Relaxed structures from a DFT study of an O vacancy near the interface of Al2O3 on Si(001)

They can include metastable forms and reference structures, such as a clean host or a free molecule. Learned potentials proposed many of the starting structures, and made any amorphous part.

A reaction's end (Al54H6O92Si104), relaxed in r2SCAN:
256
Lattice="10.8885 0 0 0 10.8885 0 0.0498 0.3116 31.9149" pbc="T T T"
O 1.412 4.251 0.024
O 4.012 7.108 0.101
Si 0.2 5.301 0.514
Si 5.085 5.939 0.532
Si 5.983 10.429 0.496
Si 8.342 2.586 0.551
Si 7.717 8.769 0.631
Si 10.666 0.446 0.679
Si 2.533 3.202 0.67
Si 3.017 8.263 0.714
Si 6.839 1.343 1.835
Si 1.352 6.969 1.79
Si 6.785 6.986 1.834
Si 1.411 1.56 1.938
Si 9.537 4.174 1.869
Si 9.469 9.704 1.875
Si 4.077 4.35 1.962
Si 4.289 9.687 1.997
Si 5.49 2.853 3.132
Si 2.82 0.171 3.218
Si 8.183 5.603 3.152
Si 0.013 8.325 3.158
Si 8.185 0.146 3.337
Si 10.877 2.865 3.305
Si 2.683 5.669 3.29
Si 5.524 8.28 3.365
Si 6.831 4.23 4.525
Si 9.537 6.972 4.546
Si 1.396 9.688 4.531
Si 4.134 1.555 4.579
Si 1.362 4.26 4.623
Si 9.546 1.512 4.665
Si 4.083 6.968 4.653
Si 6.862 9.656 4.694
Si 0.054 0.14 5.945
Si 2.752 2.893 5.946
Si 5.47 5.575 5.929
Si 10.892 5.629 5.949
Si 5.473 0.179 5.964
Si 8.172 2.905 5.954
Si 8.228 8.299 5.997
Si 2.73 8.353 5.956
Si 1.397 1.517 7.307
Si 6.83 1.539 7.33
Si 4.113 4.243 7.304
Si 9.539 4.26 7.308
Si 6.827 6.939 7.312
Si 1.382 6.982 7.314
Si 4.098 9.704 7.309
Si 9.592 9.683 7.322
Si 2.749 0.16 8.674
Si 8.22 0.168 8.66
Si 0.015 2.882 8.653
Si 5.461 2.903 8.675
Si 2.76 5.611 8.655
Si 8.193 5.604 8.68
Si 0.044 8.339 8.686
Si 5.466 8.331 8.653
Si 4.104 1.53 10.011
Si 6.836 4.249 10.037
Si 1.379 4.252 9.999
Si 4.119 6.968 10.032
Si 9.555 6.987 10.018
Si 6.851 9.691 10.004
Si 9.558 1.527 10.055
Si 1.396 9.694 10.051
Si 5.513 0.202 11.336
Si 2.714 2.867 11.349
Si 0.035 0.159 11.42
Si 8.168 2.883 11.409
Si 0.027 5.628 11.354
Si 5.527 5.647 11.396
Si 2.744 8.312 11.393
Si 8.203 8.336 11.386
Si 4.135 4.218 12.62
Si 4.167 9.708 12.634
Si 9.525 4.305 12.702
Si 1.376 1.538 12.781
Si 6.827 1.514 12.802
Si 1.356 6.959 12.765
Si 6.899 6.997 12.813
Si 9.544 9.682 12.774
Si 2.805 5.542 13.966
Si 2.836 11.015 14.016
Si 5.41 2.916 14.087
Si 10.807 2.939 14.064
Si 5.533 8.457 14.056
Si 8.204 0.147 14.174
Si 8.265 5.617 14.209
Si 10.85 8.294 14.165
Si 4.15 6.997 15.2
Si 1.435 4.202 15.326
Si 1.428 9.696 15.339
Si 4.115 1.492 15.476
Si 9.45 1.636 15.537
Si 6.781 4.258 15.469
Si 6.824 9.741 15.61
Si 9.573 6.96 15.722
Si 0.482 0.643 16.416
Si 2.186 2.312 16.525
Si 5.627 5.929 16.635
Si 2.692 8.147 16.568
Si 5.898 0.703 16.817
Si 7.573 2.508 16.835
Si 0.541 5.8 16.756
Si 7.881 8.139 17.031
O 1.633 6.986 17.119
O 6.735 6.969 17.326
H 4.828 5.361 17.74
O 3.592 8.769 17.735
H 0.318 0.356 17.88
H 0.272 9.064 17.899
H 10.527 8.685 17.994
O 2.213 2.4 18.192
O 0.484 5.034 18.216
O 8.341 8.79 18.436
O 5.714 0.595 18.487
O 7.586 2.773 18.495
Al 1.808 0.899 19.335
Al 1.149 3.619 19.274
Al 7.213 1.134 19.414
O 8.887 0.577 19.484
Al 3.47 8.725 19.458
O 1.81 10.029 19.46
O 2.559 4.699 19.631
Al 1.19 6.066 19.747
O 0.463 2.022 19.765
O 7.851 5.599 19.778
O 5.261 7.726 19.808
O 5.505 4.692 19.866
Al 6.22 6.29 20.048
O 2.211 7.553 19.999
Al 8.616 9.673 19.96
O 10.665 7.179 20.092
Al 7.236 3.789 20.169
Al 4.837 0.691 20.402
O 3.15 1.334 20.404
Al 0.84 8.768 20.394
O 6.175 2.11 20.484
O 4.388 9.865 20.466
O 6.963 10.404 20.524
Al 9.865 1.583 20.59
Al 3.952 4.474 20.64
O 0.31 4.652 20.582
Al 9.053 6.635 20.618
O 10.199 9.664 20.776
O 8.78 2.951 20.934
Al 5.899 8.992 20.913
O 8.074 8.145 21.045
O 4.185 3.206 21.839
O 6.179 6.501 21.834
O 3.421 5.596 22.001
O 10.528 0.931 22.095
Al 3.041 1.843 22.127
O 6.89 4.016 22.069
O 1.363 9.176 22.134
O 4.996 0.84 22.25
Al 10.496 4.648 22.16
O 9.056 5.701 22.15
Al 5.798 2.536 22.35
O 1.678 3.099 22.381
Al 10.648 10.022 22.548
O 6.146 9.179 22.714
Al 8.358 3.104 22.818
Al 4.702 6.508 22.764
Al 8.19 8.427 22.856
O 7.355 1.671 22.975
Al 2.258 4.654 22.974
Al 6.657 10.938 22.992
Al 7.214 5.563 23.1
O 0.792 5.659 23.069
O 9.982 8.267 23.139
O 10.109 3.251 23.189
O 3.981 8.001 23.234
O 2.122 0.845 23.253
Al 0.533 1.956 23.332
O 8.333 10.182 23.31
Al 2.414 8.76 23.436
O 7.65 7.15 23.95
O 5.485 5.587 24.033
Al 10.916 7.024 23.979
O 5.332 2.762 24.152
O 8.021 4.335 24.24
Al 4.947 9.199 24.301
O 10.816 10.64 24.298
O 3.001 4.179 24.481
O 1.465 7.843 24.614
O 5.755 10.806 24.607
O 3.168 9.765 24.734
Al 4.752 4.253 24.806
Al 9.17 10.42 24.878
Al 1.983 0.409 25.018
Al 4.999 1.378 25.164
O 0.964 2.112 25.164
O 10.248 6.144 25.351
O 3.33 1.542 25.636
Al 8.856 5.053 25.576
Al 7.375 7.664 25.638
O 5.681 8.264 25.64
O 8.564 8.995 25.744
Al 2.271 3.133 25.829
O 8.545 0.568 26.203
Al 1.982 8.45 26.238
O 7.691 6.074 26.428
O 1.4 10.223 26.468
O 5.788 1.947 26.647
O 4.492 4.354 26.564
O 1.823 4.886 26.606
O 9.847 4.208 26.798
O 3.443 7.432 26.782
Al 0.252 5.741 26.929
Al 3.369 5.702 27.104
Al 7.319 1.333 27.177
O 0.774 7.515 27.203
Al 5.169 8.101 27.424
Al 8.202 9.723 27.39
O 2.704 2.852 27.72
Al 4.689 2.856 27.744
O 7.201 8.266 27.686
Al 0.37 10.838 27.775
Al 9.632 2.963 27.979
O 9.903 9.703 28.007
O 7.92 2.637 28.153
Al 7.576 6.565 28.161
O 7.032 10.863 28.239
O 10.586 1.512 28.323
O 5.614 6.519 28.263
O 4.651 9.424 28.37
O 9.399 6.872 28.52
Al 10.614 8.11 28.513
O 0.47 5.218 28.692
O 4.381 1.343 28.831
Al 1.864 4.18 28.835
O 3.283 5.255 28.878
Al 2.653 1.521 28.962
O 5.573 3.759 29.006
O 1.757 10.918 28.954
Al 5.42 10.743 29.13
O 7.924 5.208 29.283
Al 4.974 5.388 29.439
Al 7.266 3.616 29.531
Al 9.769 5.395 29.617
O 9.849 3.498 29.67
O 1.595 2.69 29.879
O 0.541 8.549 29.919
Al 10.807 2.071 30.177
Al 1.361 9.926 30.396
O 5.686 10.902 30.844
O 0.347 0.421 31.027
O 5.523 5.577 31.041
O 7.509 3.156 31.158
O 10.241 6.009 31.164
H 8.181 8.707 31.159
H 3.395 2.897 31.498
O 2.599 9.635 31.509
O 9.762 1.997 31.883

A reaction's end (Al54H6O92Si104), relaxed in r2SCAN:
256
Lattice="10.8885 0 0 0 10.8885 0 0.0498 0.3116 31.9149" pbc="T T T"
O 1.436 4.264 0.023
O 4.023 7.111 0.101
Si 8.354 2.591 0.549
Si 0.219 5.311 0.516
Si 5.093 5.939 0.529
Si 5.99 10.44 0.491
Si 7.725 8.779 0.631
Si 10.679 0.448 0.68
Si 2.549 3.209 0.678
Si 3.028 8.27 0.709
Si 6.849 1.352 1.836
Si 1.366 6.978 1.795
Si 6.794 6.991 1.831
Si 1.421 1.567 1.94
Si 9.552 4.181 1.867
Si 9.477 9.71 1.88
Si 4.089 4.358 1.972
Si 4.298 9.695 1.994
Si 5.501 2.86 3.14
Si 2.83 0.178 3.221
Si 8.195 5.61 3.151
Si 0.023 8.332 3.164
Si 8.193 0.154 3.34
Si 10.887 2.873 3.308
Si 2.694 5.679 3.299
Si 5.532 8.287 3.364
Si 6.844 4.24 4.529
Si 1.406 9.697 4.537
Si 4.143 1.56 4.587
Si 1.371 4.268 4.63
Si 9.546 6.978 4.551
Si 9.555 1.521 4.668
Si 4.094 6.979 4.66
Si 6.869 9.662 4.697
Si 5.482 5.585 5.935
Si 0.062 0.149 5.95
Si 5.48 0.182 5.974
Si 2.76 2.899 5.954
Si 8.184 2.916 5.961
Si 0.011 5.635 5.958
Si 8.236 8.306 6.001
Si 2.739 8.362 5.965
Si 1.404 1.523 7.318
Si 6.84 1.548 7.333
Si 4.124 4.252 7.309
Si 9.55 4.268 7.323
Si 6.837 6.947 7.322
Si 1.39 6.991 7.321
Si 4.104 9.71 7.326
Si 9.598 9.693 7.325
Si 2.751 0.167 8.692
Si 8.229 0.18 8.666
Si 0.026 2.889 8.67
Si 5.468 2.907 8.68
Si 2.771 5.62 8.661
Si 8.2 5.611 8.694
Si 5.475 8.335 8.669
Si 0.05 8.351 8.691
Si 4.11 1.54 10.023
Si 6.842 4.249 10.046
Si 1.397 4.26 10.011
Si 4.127 6.968 10.047
Si 9.561 7.005 10.026
Si 6.855 9.711 10.011
Si 9.566 1.532 10.071
Si 1.394 9.7 10.071
Si 0.035 0.166 11.45
Si 5.511 0.212 11.353
Si 2.732 2.879 11.372
Si 8.17 2.883 11.424
Si 0.043 5.644 11.351
Si 5.527 5.632 11.412
Si 2.754 8.319 11.405
Si 8.208 8.362 11.389
Si 4.154 4.205 12.677
Si 9.539 4.319 12.686
Si 4.164 9.721 12.656
Si 1.396 1.545 12.8
Si 6.819 1.522 12.829
Si 1.378 6.957 12.774
Si 6.895 7.014 12.789
Si 9.533 9.695 12.811
Si 2.814 5.54 14.001
Si 2.854 0.141 14.062
Si 10.831 2.97 14.05
Si 5.517 8.439 14.057
Si 8.155 0.149 14.218
Si 5.42 2.893 14.167
Si 8.289 5.666 14.158
Si 10.877 8.303 14.161
Si 4.12 7.024 15.246
Si 1.447 4.199 15.364
Si 6.798 4.37 15.432
Si 1.415 9.719 15.366
Si 9.469 1.656 15.486
Si 4.124 1.458 15.588
Si 6.785 9.684 15.639
Si 9.602 6.964 15.688
Si 0.433 0.642 16.431
H 6.661 1.77 16.412
Si 2.171 2.287 16.569
Si 2.647 8.178 16.613
Si 5.659 5.992 16.65
Si 7.813 2.795 16.822
Si 0.527 5.809 16.764
Si 7.972 8.139 17.013
Si 5.757 0.429 17.092
O 1.567 7.035 17.163
O 6.815 6.981 17.32
H 7.245 0.359 17.741
H 4.912 5.378 17.768
O 3.584 8.739 17.79
H 0.119 0.338 17.854
O 2.203 2.369 18.234
O 0.451 5.033 18.214
O 7.693 2.835 18.448
O 8.521 8.78 18.386
O 5.213 0.646 18.668
Al 1.649 0.866 19.319
Al 1.125 3.625 19.257
O 1.487 10.044 19.311
Al 7.122 1.012 19.359
Al 3.68 8.353 19.466
O 8.842 0.614 19.644
O 2.556 4.689 19.595
O 0.374 2.07 19.708
O 5.35 7.603 19.688
O 7.897 5.55 19.801
Al 1.174 6.054 19.762
O 5.505 4.631 19.872
Al 8.629 9.671 19.923
O 2.228 7.504 20.018
Al 6.259 6.175 20.057
O 10.669 7.183 20.072
Al 7.358 3.741 20.209
O 6.886 10.24 20.285
Al 4.573 0.38 20.394
Al 0.825 8.783 20.364
O 2.951 1.109 20.499
O 6.452 2.176 20.485
Al 9.85 1.635 20.647
Al 3.941 4.411 20.608
O 0.329 4.659 20.593
Al 9.079 6.619 20.646
O 4.309 9.555 20.592
O 10.139 9.594 20.827
Al 5.986 8.824 20.924
O 8.026 8.099 21.039
O 8.96 3.119 21.086
O 4.142 3.055 21.707
O 6.13 6.519 21.82
O 3.412 5.499 22.009
O 5.142 0.722 22.077
O 10.607 0.923 22.054
Al 2.864 1.862 22.1
O 6.887 4.019 22.106
Al 10.419 4.494 22.135
O 1.36 9.201 22.117
Al 5.813 2.467 22.218
O 9.056 5.698 22.188
O 1.566 3.074 22.407
Al 10.625 10.023 22.529
O 6.193 9.135 22.712
Al 4.66 6.463 22.768
Al 8.321 3.105 22.948
Al 8.188 8.42 22.858
O 7.361 1.653 23.009
Al 2.178 4.627 22.977
Al 6.653 10.918 22.968
O 0.719 5.601 23.059
Al 7.201 5.562 23.114
O 3.974 7.975 23.23
O 9.976 8.278 23.17
O 2.165 0.845 23.341
O 8.333 10.186 23.266
O 10.072 3.183 23.363
Al 2.412 8.766 23.413
Al 0.451 1.834 23.475
O 5.277 2.719 24.048
O 5.467 5.571 24.031
Al 10.899 6.989 23.954
O 7.643 7.143 23.955
O 7.974 4.346 24.3
Al 4.958 9.164 24.289
O 10.745 10.78 24.256
O 2.98 4.134 24.45
O 1.458 7.83 24.578
O 5.731 10.793 24.564
Al 4.733 4.208 24.752
O 3.183 9.726 24.757
Al 9.127 10.461 24.85
Al 2.101 0.428 25.095
Al 5.044 1.386 25.143
O 1.012 2.067 25.273
O 10.245 6.155 25.362
Al 8.863 5.063 25.599
Al 7.387 7.67 25.641
O 5.694 8.262 25.644
O 3.406 1.552 25.718
O 8.547 9.028 25.721
Al 2.29 3.155 25.862
O 8.544 0.591 26.199
Al 1.999 8.443 26.198
O 7.704 6.09 26.445
O 1.407 10.219 26.447
O 4.477 4.335 26.522
O 5.845 1.993 26.606
O 1.834 4.909 26.566
O 9.862 4.221 26.814
O 3.458 7.43 26.768
Al 0.271 5.749 26.922
Al 3.374 5.7 27.084
Al 7.343 1.359 27.19
O 0.793 7.524 27.187
Al 5.174 8.103 27.421
Al 8.211 9.742 27.377
O 2.705 2.885 27.746
Al 4.704 2.858 27.71
O 7.223 8.283 27.691
Al 0.382 10.856 27.752
Al 9.656 2.978 27.995
O 9.918 9.716 27.981
O 7.945 2.65 28.176
Al 7.596 6.584 28.171
O 7.04 10.881 28.234
O 10.596 1.519 28.337
O 5.634 6.531 28.265
O 4.664 9.426 28.371
O 9.423 6.882 28.521
Al 10.633 8.126 28.49
O 0.499 5.229 28.691
O 4.401 1.349 28.798
Al 1.885 4.191 28.886
O 3.298 5.272 28.866
O 1.771 10.932 28.938
Al 2.672 1.534 28.96
O 5.584 3.77 28.98
Al 5.433 10.749 29.123
O 7.943 5.224 29.295
Al 4.986 5.397 29.428
Al 7.271 3.636 29.534
Al 9.794 5.41 29.617
O 9.884 3.515 29.684
O 1.619 2.688 29.907
O 0.553 8.563 29.901
Al 10.824 2.073 30.183
Al 1.378 9.935 30.38
O 5.689 10.918 30.84
O 0.364 0.423 31.03
O 5.522 5.569 31.039
O 7.521 3.165 31.157
O 10.266 6.025 31.165
H 8.194 8.717 31.16
H 3.421 2.906 31.513
O 2.612 9.636 31.498
O 9.772 1.995 31.885

A reaction's end (Al54H6O92Si104), relaxed in r2SCAN:
256
Lattice="10.8885 0 0 0 10.8885 0 0.0498 0.3116 31.9149" pbc="T T T"
O 1.42 4.244 0.019
O 4.02 7.1 0.097
Si 8.349 2.577 0.547
Si 0.207 5.293 0.509
Si 5.092 5.931 0.528
Si 5.99 10.421 0.492
Si 7.724 8.761 0.627
Si 10.674 0.438 0.675
Si 2.541 3.194 0.665
Si 3.025 8.255 0.71
Si 6.847 1.335 1.832
Si 1.36 6.96 1.786
Si 6.792 6.977 1.83
Si 1.419 1.551 1.933
Si 9.545 4.166 1.865
Si 9.476 9.695 1.871
Si 4.085 4.341 1.958
Si 4.296 9.678 1.993
Si 5.497 2.845 3.128
Si 8.191 5.595 3.148
Si 2.828 0.163 3.214
Si 0.021 8.317 3.155
Si 8.192 0.138 3.333
Si 10.884 2.856 3.301
Si 2.69 5.661 3.287
Si 5.531 8.272 3.361
Si 6.839 4.222 4.521
Si 9.545 6.963 4.542
Si 1.404 9.68 4.527
Si 4.142 1.547 4.575
Si 1.369 4.252 4.619
Si 4.09 6.96 4.649
Si 9.554 1.503 4.661
Si 6.87 9.648 4.689
Si 0.062 0.131 5.941
Si 2.759 2.885 5.941
Si 8.18 2.897 5.949
Si 0.011 5.62 5.946
Si 5.478 5.567 5.925
Si 5.48 0.171 5.96
Si 2.738 8.344 5.952
Si 8.236 8.291 5.992
Si 1.404 1.508 7.303
Si 6.838 1.53 7.326
Si 4.121 4.235 7.3
Si 9.547 4.251 7.304
Si 6.835 6.93 7.308
Si 1.39 6.973 7.31
Si 4.106 9.695 7.305
Si 9.599 9.674 7.317
Si 0.022 2.874 8.649
Si 5.474 8.322 8.649
Si 2.756 0.152 8.67
Si 8.228 0.159 8.656
Si 5.469 2.894 8.671
Si 2.768 5.603 8.652
Si 8.201 5.595 8.676
Si 0.051 8.33 8.682
Si 4.112 1.521 10.007
Si 1.386 4.243 9.995
Si 6.844 4.24 10.033
Si 4.127 6.959 10.028
Si 9.563 6.979 10.014
Si 1.403 9.685 10.047
Si 6.859 9.682 10
Si 9.566 1.519 10.051
Si 5.52 0.193 11.332
Si 2.721 2.859 11.345
Si 0.042 0.15 11.416
Si 8.176 2.874 11.405
Si 0.034 5.619 11.35
Si 5.535 5.638 11.392
Si 2.751 8.303 11.389
Si 8.21 8.327 11.382
Si 4.142 4.209 12.616
Si 4.174 9.699 12.63
Si 9.533 4.296 12.698
Si 1.383 1.529 12.777
Si 6.834 1.505 12.798
Si 1.364 6.95 12.761
Si 6.907 6.988 12.809
Si 9.552 9.673 12.77
Si 2.812 5.534 13.963
Si 2.844 11.006 14.012
Si 5.417 2.907 14.083
Si 10.815 2.93 14.06
Si 5.54 8.448 14.052
Si 8.212 0.138 14.17
Si 8.273 5.608 14.205
Si 10.858 8.285 14.161
Si 4.158 6.988 15.196
Si 1.442 4.194 15.323
Si 1.436 9.688 15.336
Si 4.122 1.484 15.472
Si 9.457 1.627 15.533
Si 6.789 4.25 15.465
Si 6.832 9.732 15.606
Si 9.58 6.951 15.718
Si 0.49 0.634 16.413
Si 2.194 2.303 16.521
Si 5.635 5.921 16.632
Si 2.7 8.138 16.564
Si 5.905 0.694 16.813
Si 7.58 2.499 16.831
Si 0.548 5.791 16.752
Si 7.889 8.13 17.027
O 1.64 6.977 17.115
O 6.743 6.96 17.322
H 4.835 5.352 17.736
O 3.6 8.76 17.731
H 0.325 0.347 17.876
H 0.285 9.052 17.896
H 10.535 8.681 17.99
O 2.22 2.392 18.188
O 0.491 5.026 18.212
O 8.349 8.781 18.432
O 5.72 0.586 18.483
O 7.593 2.764 18.491
Al 1.814 0.89 19.331
Al 1.156 3.611 19.27
Al 7.22 1.126 19.41
O 8.893 0.568 19.48
Al 3.475 8.717 19.454
O 1.817 10.02 19.456
O 2.566 4.69 19.627
Al 1.197 6.058 19.744
O 0.47 2.013 19.761
O 7.858 5.591 19.774
O 5.268 7.717 19.804
O 5.512 4.683 19.862
Al 6.226 6.282 20.044
O 2.218 7.544 19.996
Al 8.623 9.664 19.956
O 10.672 7.171 20.088
Al 7.243 3.781 20.165
Al 4.843 0.683 20.398
O 3.156 1.325 20.401
Al 0.846 8.759 20.39
O 6.182 2.101 20.48
O 4.394 9.857 20.462
O 6.97 10.395 20.52
Al 9.872 1.574 20.586
Al 3.959 4.465 20.636
O 0.317 4.643 20.578
Al 9.06 6.626 20.615
O 10.206 9.655 20.773
O 8.787 2.942 20.931
Al 5.905 8.984 20.909
O 8.081 8.136 21.041
O 4.192 3.197 21.835
O 6.186 6.492 21.83
O 3.428 5.587 21.997
O 10.536 0.922 22.091
Al 3.048 1.834 22.124
O 6.897 4.007 22.065
O 9.062 5.693 22.147
O 1.37 9.167 22.13
O 5.002 0.832 22.246
Al 10.503 4.639 22.157
Al 5.804 2.527 22.346
O 1.685 3.089 22.377
Al 10.655 10.014 22.544
O 6.152 9.17 22.71
Al 8.364 3.095 22.815
Al 4.709 6.5 22.761
Al 8.197 8.418 22.852
O 7.361 1.663 22.971
Al 2.265 4.645 22.97
Al 6.664 10.929 22.988
Al 7.221 5.554 23.096
O 0.799 5.651 23.065
O 9.989 8.259 23.135
O 2.129 0.836 23.25
O 10.116 3.242 23.185
O 3.988 7.992 23.231
Al 0.54 1.947 23.329
O 8.339 10.173 23.306
Al 2.421 8.752 23.432
O 7.657 7.141 23.946
O 5.491 5.579 24.03
Al 10.923 7.015 23.975
O 5.339 2.753 24.148
O 8.028 4.326 24.236
Al 4.954 9.19 24.298
O 10.823 10.632 24.294
O 3.008 4.17 24.477
O 1.472 7.834 24.61
O 5.761 10.798 24.604
O 3.174 9.755 24.731
Al 4.758 4.245 24.802
Al 9.177 10.412 24.874
Al 1.991 0.401 25.015
Al 5.006 1.369 25.161
O 0.971 2.103 25.161
O 10.255 6.135 25.346
O 3.337 1.534 25.634
Al 8.863 5.045 25.573
Al 7.382 7.656 25.634
O 5.688 8.255 25.636
O 8.571 8.986 25.741
Al 2.278 3.125 25.825
O 8.551 0.559 26.2
Al 1.989 8.442 26.234
O 7.698 6.065 26.424
O 1.407 10.214 26.465
O 5.795 1.939 26.643
O 4.498 4.346 26.56
O 1.829 4.878 26.6
O 9.854 4.2 26.794
O 3.45 7.424 26.778
Al 0.26 5.732 26.924
Al 3.374 5.693 27.1
Al 7.326 1.324 27.174
O 0.781 7.506 27.199
Al 5.176 8.092 27.42
Al 8.209 9.715 27.386
O 2.71 2.844 27.717
Al 4.696 2.848 27.74
O 7.208 8.258 27.683
Al 0.377 10.829 27.771
Al 9.639 2.955 27.975
O 9.91 9.694 28.004
O 7.927 2.628 28.149
Al 7.583 6.556 28.157
O 7.039 10.854 28.235
O 10.592 1.504 28.319
O 5.621 6.511 28.26
O 4.658 9.416 28.366
O 9.407 6.863 28.516
Al 10.621 8.102 28.509
O 0.477 5.21 28.688
O 4.388 1.334 28.827
Al 1.871 4.171 28.834
O 3.29 5.247 28.874
Al 2.66 1.513 28.958
O 5.58 3.751 29.002
O 1.764 10.909 28.95
Al 5.427 10.735 29.127
O 7.931 5.2 29.28
Al 4.981 5.38 29.435
Al 7.273 3.608 29.527
Al 9.776 5.387 29.613
O 9.856 3.49 29.666
O 1.602 2.681 29.876
O 0.549 8.54 29.914
Al 10.813 2.062 30.174
Al 1.369 9.917 30.392
O 5.693 10.894 30.84
O 0.354 0.412 31.023
O 5.53 5.568 31.037
O 7.516 3.147 31.154
O 10.248 6.001 31.159
H 8.189 8.699 31.154
H 3.403 2.889 31.494
O 2.606 9.627 31.506
O 9.769 1.988 31.879
